Relaxed surfaces of TlAlO2 (R-3m)

Miller indices refer to the conventional cell with roughly a = 3.0 Å, c = 20.2 Å. A slab's termination, or an adsorbate's site, needn't be the most stable one. Unless it was free, the lattice is the bulk crystal's, which may come from another functional.

A (11-23) slab (16 Al, 32 O and 16 Tl atoms), relaxed in r2SCAN with the first 24 atoms held:
64
Lattice="6.9055 0 0 1.2519 10.1082 0 0 0 25.8873" pbc="T T F"
Tl 6.28 2.643 10.992
Tl 6.906 7.697 10.992
O 1.703 2.355 11.508
O 2.329 7.409 11.508
Al 2.827 3.926 11.71
Al 3.453 8.98 11.71
O 3.325 0.443 11.913
O 3.951 5.498 11.913
Tl 5.654 0.155 12.428
Tl 6.28 5.209 12.428
O 1.703 4.921 12.944
O 2.329 9.975 12.944
Al 2.201 1.438 13.146
Al 2.827 6.492 13.146
O 3.325 3.009 13.349
O 3.951 8.063 13.349
Tl 5.654 2.721 13.864
Tl 6.28 7.775 13.864
O 1.077 2.432 14.38
O 1.703 7.487 14.38
Al 2.201 4.004 14.582
Al 2.827 9.058 14.582
O 2.699 0.521 14.785
O 3.325 5.575 14.785
Tl 5.465 3.633 6.007
Tl 7.68 7.825 6.97
O 4.158 2.453 7.355
O 3.417 9.852 7.378
Al 3.103 1.145 7.788
Al 4.29 6.585 7.844
O 5.408 7.838 7.778
O 4.364 4.902 7.896
Tl 6.899 0.529 8.538
O 2.071 2.351 8.704
Tl 7.429 4.502 8.729
O 2.945 7.264 8.665
Al 3.492 3.581 8.827
Al 4.069 8.958 8.927
O 3.87 0.365 9.189
O 2.524 4.868 9.921
O 2.869 9.881 10.13
Al 2.792 1.321 10.42
O 3.929 2.887 10.431
Al 3.305 6.484 10.429
O 4.516 7.923 10.446
O 1.094 5.011 15.796
Al 1.577 1.547 15.882
O 1.836 10.072 15.936
Al 2.295 6.505 16.005
O 2.822 3.047 16.087
O 3.508 8.059 16.053
Tl 4.766 4.384 16.23
Tl 5.434 9.583 16.682
Al 1.675 4.07 17.235
Al 2.416 8.938 17.181
O 0.946 2.35 17.411
O 3.085 5.324 17.441
O 1.413 7.506 17.385
Tl 6.306 6.558 18.173
O 3.477 9.706 18.304
O 0.773 4.675 18.695
Tl 6.098 2.958 18.879
Tl 2.228 1.47 19.504
Tl 2.573 6.259 19.529

A (11-23) slab (8 Al, 16 O and 8 Tl atoms), relaxed in r2SCAN with the first 13 atoms held:
32
Lattice="5.0927 0 0 -0.8488 6.8532 0 0 0 25.3719" pbc="T T F"
O 0 1.716 10.587
Al 3.395 2.638 10.79
O 1.698 3.56 10.992
Tl 1.698 5.907 11.508
O 2.546 1.401 12.023
Al 0.849 2.323 12.226
O 4.244 3.245 12.428
Tl 4.244 5.592 12.944
O 0 1.085 13.459
Al 3.395 2.007 13.662
O 1.698 2.93 13.864
Tl 1.698 5.276 14.38
O 2.546 0.77 14.895
Tl 3.787 0.812 5.938
Tl 0.326 4.789 6.388
O 3.93 2.932 6.666
O 1.539 3.982 8.14
Al 3.111 3.195 8.174
O 2.482 1.876 9.188
Tl 3.602 6.74 9.196
O 4.237 3.764 9.431
Al 0.844 3.012 9.543
Al 0.822 1.718 14.998
O 4.247 2.664 15.28
O 5.041 0.408 16.133
Al 3.408 1.367 16.481
O 1.711 2.417 16.574
Tl -0.055 4.183 17.148
Al 0.88 1.106 17.465
O 2.387 0.293 17.799
O 4.54 1.894 18.152
Tl 3.431 0.664 19.823

A (01-15) slab (7 Al, 14 O and 7 Tl atoms), relaxed in r2SCAN with the first 12 atoms held:
28
Lattice="2.9403 0 0 1.4701 7.9256 0 0 0 28.5897" pbc="T T F"
Tl 1.47 5.199 11.501
O 2.94 1.806 12.365
Al 1.47 0.554 12.576
O 1.47 7.228 12.788
Tl 2.94 3.835 13.652
O 1.47 0.443 14.516
Al 1.47 7.116 14.727
O 2.94 5.864 14.938
Tl 1.47 2.472 15.802
O 1.47 7.005 16.666
Al 2.94 5.753 16.877
O 1.47 4.501 17.089
Tl 2.94 0.638 6.621
O 2.94 4.409 8.217
O 2.94 2.013 8.462
Al 1.47 3.351 8.57
Tl 2.94 6.679 8.88
O 1.47 3.047 10.335
Al 2.94 1.792 10.482
O 1.47 0.574 10.642
Tl 2.94 0.384 18.773
O 2.94 5.636 18.842
Al 1.47 4.313 18.92
O 2.94 3.082 18.963
Al 2.94 2.737 20.756
O 1.47 4.148 20.851
O 1.47 1.708 21.033
Tl 2.94 6.189 21.346

A (0001) slab (4 Al, 8 O and 4 Tl atoms), relaxed in r2SCAN with the first 6 atoms held:
16
Lattice="2.9403 0 0 0 5.0927 0 0 0 27.7873" pbc="T T F"
O 0 1.698 11.491
O 1.47 4.244 11.491
Tl 0 1.698 13.894
Tl 1.47 4.244 13.894
O 0 1.698 16.296
O 1.47 4.244 16.296
Tl 0 1.481 7.707
O 0 0.028 9.599
O 1.47 2.516 9.567
Al 0 3.41 10.514
Al 1.47 0.837 10.586
Al 0 0.012 17.201
Al 1.47 2.531 17.274
O 1.47 0.821 18.188
O 0 3.426 18.22
Tl 1.47 4.46 20.081

A (0001) slab (6 Al, 12 O and 6 Tl atoms), relaxed in r2SCAN with the first 9 atoms held:
24
Lattice="5.0927 0 0 2.5464 4.4104 0 0 0 27.7873" pbc="T T F"
O 1.698 0 11.491
O 4.244 1.47 11.491
O 1.698 2.94 11.491
Tl 1.698 0 13.894
Tl 4.244 1.47 13.894
Tl 1.698 2.94 13.894
O 1.698 0 16.296
O 4.244 1.47 16.296
O 1.698 2.94 16.296
Tl 1.699 0.001 7.666
Tl 1.698 2.942 7.666
O 2.513 1.47 9.57
O 5.11 2.969 9.57
O 2.563 4.382 9.57
Al 3.397 0.002 10.596
Al 5.939 1.47 10.596
Al 3.397 2.938 10.596
Al 2.53 1.47 17.289
Al 5.101 2.954 17.289
Al 2.555 4.396 17.289
O 3.411 0.028 18.183
O 5.909 1.47 18.183
O 3.411 2.912 18.183
Tl 4.244 1.47 20.083
